Relaxed structures: F-43m ZnSe(100) on Fm-3m CaS(100)

2 cells of ZnSe(100) on 2 of CaS(100), with [001] along [001]; the film is strained by +0.7% and +0.7% in the plane and −0.7% along its normal. The learned potential PET-MAD placed the film on the substrate, for up to three pairs of terminations. DFT then relaxed up to 6 Å on each side of the interface, with the rest of the substrate held and the rest of the film rigid, and the same atoms of each slab alone.

The strained slab of F-43m ZnSe(100) alone (14 Se and 14 Zn atoms), relaxed in r2SCAN+rVV10:
28
Lattice="4.0193 4.0193 0 -4.0193 4.0193 0 0 0 30.24" pbc="T T F"
Zn 2.013 4.465 6.537
Se 0.234 0.442 6.651
Se -0.227 4.462 6.652
Zn 0.008 2.452 8.102
Zn 0.005 6.472 8.103
Se -2.003 2.437 9.52
Se 2.016 2.467 9.523
Zn -1.998 4.46 10.909
Zn 2.021 4.463 10.928
Se 0.011 0.441 12.315
Se 0.011 4.46 12.315
Zn 0.011 2.451 13.716
Zn 0.01 6.47 13.716
Se -1.999 2.451 15.117
Se 2.02 2.451 15.117
Zn -1.999 4.46 16.518
Zn 2.02 4.46 16.518
Se 0.011 0.441 17.919
Se 0.011 4.46 17.919
Zn 0.011 2.451 19.32
Zn 0.01 6.47 19.32
Se 2.01 2.45 20.723
Se -1.989 2.45 20.72
Zn -1.997 4.459 22.139
Zn 2.021 4.461 22.14
Se 0.013 0.212 23.591
Se 0.011 4.692 23.592
Zn 0.001 2.451 23.703

The interface (14 Ca, 14 S, 14 Se and 14 Zn atoms), relaxed in r2SCAN+rVV10:
56
Lattice="4.0193 4.0193 0 -4.0193 4.0193 0 0 0 53.76" pbc="T T F"
S -2.006 2.008 6.965
Ca -4.016 4.017 7.047
Ca 0.003 4.017 7.047
S -2.006 6.027 6.965
Ca -2.007 2.009 9.805
S -4.019 4.019 9.84
S 0 4.019 9.84
Ca -2.007 6.028 9.805
Ca 0 0 12.663
S -2.01 2.01 12.663
S 2.01 2.01 12.663
Ca 0 4.019 12.663
S 0 0 15.505
Ca -2.01 2.01 15.505
Ca 2.01 2.01 15.505
S 0 4.019 15.505
Ca 0 0 18.347
S -2.01 2.01 18.347
S 2.01 2.01 18.347
Ca 0 4.019 18.347
Ca 2.01 2.024 21.188
S -4.008 4.024 21.179
S -0.011 4.024 21.179
Ca 2.01 6.025 21.189
S 2.01 2.066 24.013
Ca -3.995 4.028 23.976
Ca -0.023 4.028 23.976
S 2.01 5.991 24.019
Se -2.01 4.052 26.712
Zn -2.011 2.534 28.445
Zn -2.011 5.573 28.443
Se 0 2.045 29.753
Se -0.002 6.065 29.753
Zn -0.024 0.036 31.165
Zn 0.023 4.055 31.165
Se -2.01 4.054 32.549
Se 2.009 4.055 32.57
Zn -2.01 2.045 33.955
Zn 2.009 2.045 33.955
Se -0.001 2.045 35.356
Se -0.001 6.064 35.356
Zn -0.001 0.035 36.757
Zn -0.001 4.054 36.757
Se -2.01 4.054 38.158
Se 2.009 4.054 38.158
Zn -2.01 2.045 39.559
Zn 2.009 2.045 39.559
Se -0.001 2.045 40.96
Se -0.001 6.064 40.96
Zn -0.001 0.057 42.352
Zn 0.001 4.033 42.356
Se -2.012 4.06 43.772
Se 2.011 4.056 43.774
Zn -1.507 6.069 45.08
Zn 1.509 6.072 45.075
Se 0.004 6.049 46.799

The strained slab of F-43m ZnSe(100) alone (14 Se and 14 Zn atoms), relaxed in r2SCAN+rVV10:
28
Lattice="4.0193 4.0193 0 -4.0193 4.0193 0 0 0 33.6" pbc="T T F"
Se -2.024 4.061 6.761
Zn -2.016 2.555 8.483
Zn -2.014 5.572 8.479
Se -0.004 2.055 9.785
Se -0.008 6.076 9.787
Zn -0.032 0.047 11.205
Zn 0.026 4.066 11.203
Se -2.013 4.063 12.584
Se 2.005 4.063 12.614
Zn -2.009 2.054 13.995
Zn 2.01 2.054 13.995
Se 0 2.054 15.396
Se 0 6.073 15.396
Zn 0 0.044 16.797
Zn 0 4.063 16.797
Se -2.009 4.063 18.198
Se 2.01 4.063 18.198
Zn -2.009 2.054 19.599
Zn 2.01 2.054 19.599
Se 0 2.054 21
Se 0 6.073 21
Zn 0 0.066 22.393
Zn 0.002 4.041 22.396
Se -2.01 4.069 23.813
Se 2.013 4.065 23.814
Zn -1.506 6.078 25.121
Zn 1.51 6.08 25.115
Se 0.005 6.057 26.84
